Relaxed structures from a DFT study of CH3 adsorbed on amorphous HfO2 with 6.7 OH per nm²

They can include metastable forms and reference structures, such as a clean host or a free molecule. Learned potentials proposed many of the starting structures, and made any amorphous part.

A slab (CH17Hf28O63, net moment 1 μB), relaxed in r2SCAN+rVV10 with the first 49 atoms held:
109
Lattice="11.0452 0 0 -0.3012 10.8186 0 0 0 30" pbc="T T F"
H 3.936 6.808 5
O 4.146 7.473 5.655
H 0.503 1.544 6.021
H 2.618 3.776 6.006
O 1.034 0.885 6.479
O 1.971 3.436 6.627
H 6.892 8.544 6.691
O 1.544 9.102 6.869
O 9.528 8.735 7.066
Hf 3.057 7.979 7.209
H 4.377 10.627 7.22
O 2.018 6.307 7.3
O 4.565 9.685 7.311
O 6.901 8.257 7.61
Hf -0.088 9.996 7.559
O 10.165 4.413 7.75
Hf 2.333 1.742 7.914
O 4.261 1.958 7.916
Hf 1.026 4.792 7.981
H 6.879 6.044 7.958
O 9.872 0.572 8.287
O 6.962 5.309 8.578
O 7.571 2.533 8.751
Hf 8.725 8.243 8.782
O 1.72 0.124 8.932
Hf 5.617 9.168 9.042
O 1.548 3.061 9.13
Hf 8.717 4.309 9.109
O 3.958 7.954 9.117
Hf 5.618 2.347 9.356
O 9.403 6.454 9.389
O 10.53 9.066 9.431
O 5.564 0.263 9.567
Hf 8.797 1.012 9.78
O 7.66 9.826 9.836
O 0.983 5.385 9.872
O 5.046 4.194 9.951
O 6.887 7.56 9.973
O 9.74 2.813 10.215
Hf 6.206 5.764 10.69
O 1.466 8.172 10.661
Hf 0.733 10.249 10.7
Hf -0.152 6.857 10.828
Hf 0.517 3.438 10.92
O 7.726 4.499 10.956
O 4.279 2.079 11.061
O 6.846 1.814 11.203
Hf 3.387 7.977 11.179
O 5.192 9.052 11.168
O 9.959 0.147 11.268
O 0.966 1.467 11.345
O 4.251 6.119 11.319
O 2.802 10.236 11.542
Hf 5.162 0.319 11.617
O 10.322 5.045 11.62
O 9.359 8.097 11.748
Hf 7.333 8.701 11.736
Hf 4.019 4.043 11.759
O 2.099 3.76 12.149
O 6.728 6.87 12.474
O 6.679 10.47 12.497
Hf 7.497 3.125 12.607
O 5.76 4.164 12.645
O 0.473 9.886 12.752
O 0.304 6.964 12.935
Hf 10.793 1.061 12.993
O 8.867 1.71 13.232
O -0.079 3.153 13.26
O 3.106 8.321 13.315
O 4.461 0.284 13.521
Hf 10.236 5.172 13.597
Hf 10.061 8.582 13.665
Hf 2.329 10.204 13.692
O 8.291 4.695 13.807
O 7.922 8.757 13.816
O 3.298 5.043 13.893
H 5.822 4.798 13.951
Hf 2.106 6.704 14.029
Hf 7.92 0.132 14.141
O 1.562 1.234 14.099
O 6.629 1.872 14.178
Hf 1.878 3.319 14.174
Hf 7.4 6.667 14.378
O 9.629 10.507 14.402
O 3.888 2.793 14.513
O 9.434 6.853 14.643
O 0.826 5.083 14.73
O 5.912 5.258 14.865
O 0.95 8.612 14.928
Hf 5.009 1.304 15.178
O 6.278 10.623 15.721
O 3.139 10.68 15.713
Hf 4.22 4.609 15.815
O 3.183 6.501 15.872
O 6.617 7.644 15.946
H 6.203 9.678 15.971
O 2.317 3.678 16.278
C 0.741 8.688 16.339
H 2.795 0.071 16.395
H 1.669 4.305 16.618
H 6.055 7.138 16.55
H 0.16 9.584 16.584
O 5.131 2.779 16.71
H 3.353 7.026 16.657
H 0.193 7.806 16.687
H 1.7 8.732 16.864
H 5.764 2.859 17.425
O 4.834 5.491 17.53
H 5.309 5.095 18.26

A slab (CH17Hf28O63, net moment 1 μB), relaxed in r2SCAN+rVV10 with the first 49 atoms held:
109
Lattice="11.0452 0 0 -0.3012 10.8186 0 0 0 30" pbc="T T F"
H 3.936 6.808 5
O 4.146 7.473 5.655
H 0.503 1.544 6.021
H 2.618 3.776 6.006
O 1.034 0.885 6.479
O 1.971 3.436 6.627
H 6.892 8.544 6.691
O 1.544 9.102 6.869
O 9.528 8.735 7.066
Hf 3.057 7.979 7.209
H 4.377 10.627 7.22
O 2.018 6.307 7.3
O 4.565 9.685 7.311
O 6.901 8.257 7.61
Hf -0.088 9.996 7.559
O 10.165 4.413 7.75
Hf 2.333 1.742 7.914
O 4.261 1.958 7.916
Hf 1.026 4.792 7.981
H 6.879 6.044 7.958
O 9.872 0.572 8.287
O 6.962 5.309 8.578
O 7.571 2.533 8.751
Hf 8.725 8.243 8.782
O 1.72 0.124 8.932
Hf 5.617 9.168 9.042
O 1.548 3.061 9.13
Hf 8.717 4.309 9.109
O 3.958 7.954 9.117
Hf 5.618 2.347 9.356
O 9.403 6.454 9.389
O 10.53 9.066 9.431
O 5.564 0.263 9.567
Hf 8.797 1.012 9.78
O 7.66 9.826 9.836
O 0.983 5.385 9.872
O 5.046 4.194 9.951
O 6.887 7.56 9.973
O 9.74 2.813 10.215
Hf 6.206 5.764 10.69
O 1.466 8.172 10.661
Hf 0.733 10.249 10.7
Hf -0.152 6.857 10.828
Hf 0.517 3.438 10.92
O 7.726 4.499 10.956
O 4.279 2.079 11.061
O 6.846 1.814 11.203
Hf 3.387 7.977 11.179
O 5.192 9.052 11.168
O 9.957 0.164 11.262
O 0.98 1.478 11.338
O 4.173 6.113 11.328
Hf 5.155 0.3 11.635
O 10.297 5.038 11.594
O 2.796 10.178 11.55
Hf 7.384 8.697 11.744
Hf 4.027 4.004 11.768
O 9.406 8.091 11.791
O 2.089 3.873 12.159
O 6.734 6.885 12.467
O 6.692 10.46 12.486
Hf 7.484 3.127 12.608
O 5.776 4.245 12.606
O 0.45 9.904 12.728
O 0.389 6.871 12.918
Hf 10.79 1.063 12.989
O -0.07 3.155 13.227
O 3.019 8.109 13.242
O 8.861 1.725 13.26
O 4.436 0.141 13.534
Hf 10.225 5.154 13.58
O 8.282 4.699 13.803
Hf 10.158 8.594 13.753
O 7.941 8.764 13.834
Hf 2.248 10.082 13.758
H 5.798 4.865 13.921
O 3.204 5.201 14.012
Hf 7.914 0.129 14.14
O 1.573 1.226 14.069
O 6.565 1.867 14.09
Hf 1.864 3.327 14.158
O 3.906 2.86 14.286
Hf 7.417 6.695 14.375
Hf 1.933 6.798 14.376
O 9.63 10.519 14.393
O 9.458 6.838 14.62
O 0.748 5.047 14.818
O 5.881 5.307 14.841
O 0.997 8.62 14.859
Hf 4.93 1.33 15.079
O 3.104 10.696 15.71
O 6.244 10.698 15.707
Hf 4.188 4.677 15.804
O 6.626 7.652 15.949
H 6.161 9.767 15.993
O 2.353 3.586 16.243
O 2.958 6.447 16.173
H 2.479 10.789 16.435
H 6.04 7.144 16.529
O 5.035 2.799 16.609
H 1.682 4.162 16.626
H 3.137 6.975 16.965
H 4.015 9.119 17.428
H 5.356 2.789 17.512
O 4.961 5.509 17.485
H 5.748 5.157 17.905
C 3.799 8.553 18.323
H 4.449 7.746 18.626
H 2.954 8.829 18.938
